Relaxed structures: F-43m GaP(110) on F-43m ZrCoBi(110)

4 cells of GaP(110) on 3 of ZrCoBi(110), with [1-10] along [1-1-2]; the film is strained by −1.7% and −1.7% in the plane and +1.1% along its normal. The learned potential PET-MAD placed the film on the substrate, for up to three pairs of terminations. DFT then relaxed up to 6 Å on each side of the interface, with the rest of the substrate held and the rest of the film rigid, and the same atoms of each slab alone.

The strained slab of F-43m GaP(110) alone (40 Ga and 40 P atoms), relaxed in r2SCAN+rVV10:
80
Lattice="4.361 6.1675 0 -8.7221 6.1675 0 0 0 32" pbc="T T F"
P -0.852 1.98 7.027
P -5.212 5.063 7.026
P 1.329 5.063 7.027
P -3.032 8.147 7.027
Ga -0.695 4.182 7.655
Ga -5.056 7.266 7.655
Ga 1.485 7.266 7.655
Ga -2.876 10.349 7.655
Ga 0.071 1.328 9.114
Ga -4.29 4.412 9.114
Ga 2.251 4.412 9.114
Ga -2.11 7.495 9.114
P -2.084 5.165 9.217
P -6.446 8.248 9.217
P 0.096 8.248 9.217
P -4.265 11.332 9.217
P -0.974 2.067 11.118
P -5.335 5.151 11.118
P 1.207 5.151 11.118
P -3.155 8.234 11.118
Ga -0.999 4.397 11.164
Ga -5.36 7.481 11.164
Ga 1.181 7.481 11.164
Ga -3.179 10.565 11.164
Ga 0.079 1.321 13.084
Ga -4.282 4.405 13.084
Ga 2.26 4.405 13.084
P -2.084 5.164 13.084
Ga -2.101 7.489 13.084
P -6.446 8.248 13.084
P 0.096 8.248 13.084
P -4.265 11.331 13.084
P -0.994 2.08 15.026
Ga -1.011 4.405 15.026
P -5.355 5.164 15.026
P 1.186 5.164 15.026
Ga -5.372 7.489 15.026
Ga 1.169 7.489 15.026
P -3.175 8.248 15.026
Ga -3.192 10.572 15.026
Ga 0.079 1.321 16.968
Ga -4.282 4.405 16.968
Ga 2.26 4.405 16.968
P -2.084 5.164 16.968
Ga -2.101 7.489 16.968
P -6.446 8.248 16.968
P 0.096 8.248 16.968
P -4.265 11.331 16.968
P -0.994 2.08 18.91
Ga -1.011 4.405 18.91
P -5.355 5.164 18.91
P 1.186 5.164 18.91
Ga -5.372 7.489 18.91
Ga 1.169 7.489 18.91
P -3.175 8.248 18.91
Ga -3.192 10.572 18.91
Ga 0.095 1.312 20.823
Ga -4.266 4.396 20.823
Ga 2.276 4.396 20.823
Ga -2.085 7.479 20.823
P -2.064 5.15 20.867
P -6.425 8.234 20.867
P 0.117 8.234 20.867
P -4.244 11.317 20.867
P -0.991 2.081 22.763
P -5.352 5.165 22.763
P 1.19 5.165 22.763
P -3.172 8.248 22.763
Ga -1.012 4.409 22.868
Ga -5.373 7.493 22.868
Ga 1.169 7.493 22.868
Ga -3.192 10.577 22.868
Ga 0.392 1.1 24.336
Ga -3.969 4.184 24.336
Ga 2.573 4.184 24.336
Ga -1.788 7.268 24.336
P -1.942 5.064 24.955
P -6.303 8.148 24.955
P 0.239 8.148 24.955
P -4.122 11.232 24.955
